Relaxed point defects in MgAlH5 (C2221)

Each is one defect in a periodic cell, named by the atoms that it adds and removes. Nearby atoms may have rearranged, and its site needn't be the most stable one. Unless it was free, the lattice is the bulk crystal's, which may come from another functional.

Li in place of one Mg atom (Al14H70LiMg13, charge +1), loosely relaxed in r2SCAN:
98
Lattice="-9.0459 0 4.2452 6.7844 -6.4799 4.2452 6.7844 6.4799 4.2452" pbc="T T T"
H -0.801 -1.225 2.019
H -2.949 -0.059 2.167
H 3.389 1.152 2.168
H -0.864 1.201 2.265
H 1.563 2.631 2.388
Mg 0.012 -2.376 3.22
Mg 4.57 -2.346 3.199
Al -2.224 1.184 3.184
Al 2.335 1.464 3.408
H 5.181 -3.94 4.141
H -3.636 1.204 4.131
H 0.889 1.207 4.15
H 5.362 1.235 4.068
H 0.946 -1.163 4.241
H -1.566 2.533 4.165
H 3.077 2.684 4.233
H 2.967 -2.462 4.308
H 5.382 -1.157 4.349
H -6.14 0 4.268
H -1.553 -0.018 4.282
H 2.978 0.096 4.28
H -1.562 -2.56 4.382
H -3.668 -1.264 4.4
H 0.715 3.937 4.419
H 5.28 3.94 4.403
Al -6.674 -1.491 5.13
Mg 2.383 -4.059 5.233
Al -2.256 -1.208 5.317
Al 2.257 -1.152 5.292
Al 6.752 -1.193 5.324
Mg -0.035 2.311 5.347
Al 4.587 5.292 5.328
Mg -4.495 2.299 5.359
Mg 4.654 2.298 5.387
Li 6.56 -3.926 5.523
H 1.517 -2.526 6.197
H 8.151 -1.106 6.235
H 8.364 3.824 6.166
H 1.61 -5.326 6.336
H -2.954 -2.555 6.258
H 6.052 -2.399 6.337
H -0.88 -1.271 6.262
H -5.614 -1.178 6.332
H 3.616 -1.233 6.253
H 1.531 0.01 6.34
H -0.7 3.937 6.3
H 3.948 3.914 6.273
H -2.992 -0.03 6.381
H 6.056 0.055 6.371
H 1.339 5.244 6.35
H 3.831 -3.944 6.518
H -0.878 1.167 6.503
H 3.656 1.202 6.49
H -2.936 2.499 6.479
H 1.579 2.508 6.488
H 6.156 2.505 6.536
H -0.698 -4.094 6.609
H 8.196 1.14 6.592
Al 0.319 -5.353 7.269
Mg 2.406 4.1 7.342
Mg 9.015 -2.178 7.4
Al -2.256 1.159 7.439
Al 2.276 1.164 7.426
Mg -2.29 4.111 7.427
Mg -0.047 -2.364 7.492
Mg 4.514 -2.314 7.464
Al 6.804 1.151 7.486
Al 11.327 1.206 7.466
H -1.722 -5.184 8.219
H 0.882 1.166 8.33
H 0.736 -4.071 8.362
H 5.434 1.211 8.436
H 9.926 1.178 8.368
H -1.559 2.503 8.381
H 2.964 2.498 8.379
H 7.509 2.512 8.409
H 7.507 -0.051 8.533
H -1.562 0.027 8.53
H 2.984 -0.022 8.49
H 12.036 -0.024 8.488
H 0.807 3.777 8.531
H 2.959 -2.55 8.634
H 0.892 -1.243 8.61
H -1.339 5.263 8.647
H -1.584 -2.516 8.657
H 9.957 -1.264 8.679
H 5.385 -1.205 8.684
H -1.55 -5.471 8.901
Al 2.269 -1.209 9.558
Al 6.787 -1.242 9.575
Mg -0.006 2.115 9.588
Mg 4.499 2.306 9.569
H 1.562 -2.554 10.507
H 3.641 -1.231 10.515
H 1.573 0.001 10.616
H 6.121 -0.001 10.703
H 1.571 2.507 10.713
H 3.692 1.19 10.795

Li in place of one Mg atom (Al14H70LiMg13, atomic moments summing to 0.3 μB), loosely relaxed in r2SCAN:
98
Lattice="-9.0459 0 4.2452 6.7844 -6.4799 4.2452 6.7844 6.4799 4.2452" pbc="T T T"
H -0.895 -1.248 2.013
H -2.991 -0.043 2.144
H 1.558 2.513 2.236
H -0.886 1.184 2.251
Mg -0.013 -2.338 3.203
Mg 4.593 -2.348 3.226
Al -2.23 1.172 3.172
Al 2.241 1.217 3.169
H -3.621 1.201 4.124
H 0.867 1.181 4.121
H 5.42 1.222 4.128
H 2.968 2.51 4.12
H 5.192 -3.957 4.151
H 2.962 0.019 4.248
H -1.569 2.526 4.157
H 2.976 -2.477 4.343
H 0.888 -1.205 4.344
H -1.542 -0.022 4.275
H -6.145 0.062 4.273
H -1.554 -2.559 4.392
H -3.632 -1.247 4.394
H 5.419 -1.176 4.377
H 0.707 3.932 4.387
H 5.225 3.927 4.38
Mg 2.361 -4.064 5.231
Al -2.242 -1.205 5.327
Al 2.251 -1.16 5.307
Al 6.796 -1.214 5.337
Mg -4.45 2.316 5.345
Mg -0.007 2.302 5.31
Mg 4.526 2.304 5.315
Al 4.509 5.272 5.314
Al -6.78 -1.236 5.374
Li 6.609 -3.984 5.52
H 1.535 -2.536 6.233
H 1.589 -5.32 6.333
H -2.93 -2.556 6.266
H 6.078 -2.442 6.326
H -0.86 -1.272 6.266
H -5.399 -1.232 6.304
H 3.611 -1.227 6.276
H 8.18 -1.176 6.283
H -0.684 3.944 6.278
H 3.824 3.918 6.256
H 8.356 3.917 6.286
H 1.367 5.254 6.296
H -2.949 -0.023 6.394
H 1.531 0.007 6.377
H 6.079 0.017 6.383
H -5.437 1.178 6.433
H 3.822 -3.947 6.512
H -0.857 1.192 6.513
H 3.639 1.209 6.51
H 8.172 1.21 6.51
H -2.914 2.508 6.509
H 1.556 2.517 6.511
H 6.083 2.516 6.516
H -0.706 -4.083 6.608
Al 0.297 -5.337 7.275
Mg 9.034 -2.36 7.395
Mg 4.536 -2.328 7.443
Al 2.256 1.176 7.444
Al 6.794 1.18 7.445
Mg 2.286 4.128 7.439
Mg -0.021 -2.355 7.497
Al -2.23 1.165 7.462
Al 11.325 1.198 7.468
Mg -2.251 4.127 7.467
H -1.709 -5.182 8.242
H 0.771 -4.031 8.33
H 0.886 1.204 8.39
H 5.436 1.219 8.426
H 9.911 1.192 8.354
H -1.537 2.519 8.394
H 2.952 2.519 8.392
H 7.499 2.53 8.385
H -1.529 0.001 8.528
H 2.983 0.004 8.515
H 7.497 -0.019 8.509
H 12 -0.032 8.498
H 2.983 -2.531 8.633
H 9.92 -1.267 8.606
H 0.91 -1.233 8.618
H 0.702 3.968 8.641
H -1.554 -2.529 8.653
H 5.393 -1.208 8.66
H -1.378 5.275 8.664
H -1.449 -5.53 8.894
Al 2.281 -1.2 9.575
Al 6.797 -1.227 9.55
Mg 0.022 2.299 9.583
Mg 4.499 2.31 9.559
H 1.582 -2.556 10.494
H 3.658 -1.243 10.525
H 1.587 -0.003 10.627
H 6.134 0.007 10.664
H 1.594 2.514 10.726
H 3.694 1.195 10.794
